Relaxed point defects in YNiB4 (Cmmm)

Each is one defect in a periodic cell, named by the atoms that it adds and removes. Nearby atoms may have rearranged, and its site needn't be the most stable one. Unless it was free, the lattice is the bulk crystal's, which may come from another functional.

One interstitial H atom (B16HNi4Y4, net moment 0.4 μB), relaxed in r2SCAN with the lattice free:
25
Lattice="-3.6424 -4.6698 -3.4147 -3.634 4.6699 -3.4237 3.6473 -4.6633 -3.4289" pbc="T T T"
B -2.015 -6.077 -8.591
B -2.009 -3.227 -8.554
B -3.632 -3.819 -8.535
Ni -2.356 -4.661 -6.845
Y 0.022 -2.811 -6.834
Y -3.639 -1.864 -6.831
Ni -1.279 -0.076 -6.804
B 0.923 -4.695 -5.155
B -3.606 -3.828 -5.174
B -2.018 -6.121 -5.104
B -0.918 -4.678 -5.141
B -2.002 -3.23 -5.124
B -1.609 -1.464 -5.112
B 0.006 -0.863 -5.119
B -4.568 0.001 -5.124
B -2.695 -0.004 -5.114
B -1.609 1.444 -5.08
H 2.02 -3.115 -3.792
Ni -2.363 -4.659 -3.433
Y -0.023 -2.808 -3.408
Y -3.615 -1.854 -3.411
Ni -1.272 -0.033 -3.397
B -1.624 -1.457 -1.692
B 0.001 -0.863 -1.696
B -1.608 1.47 -1.692
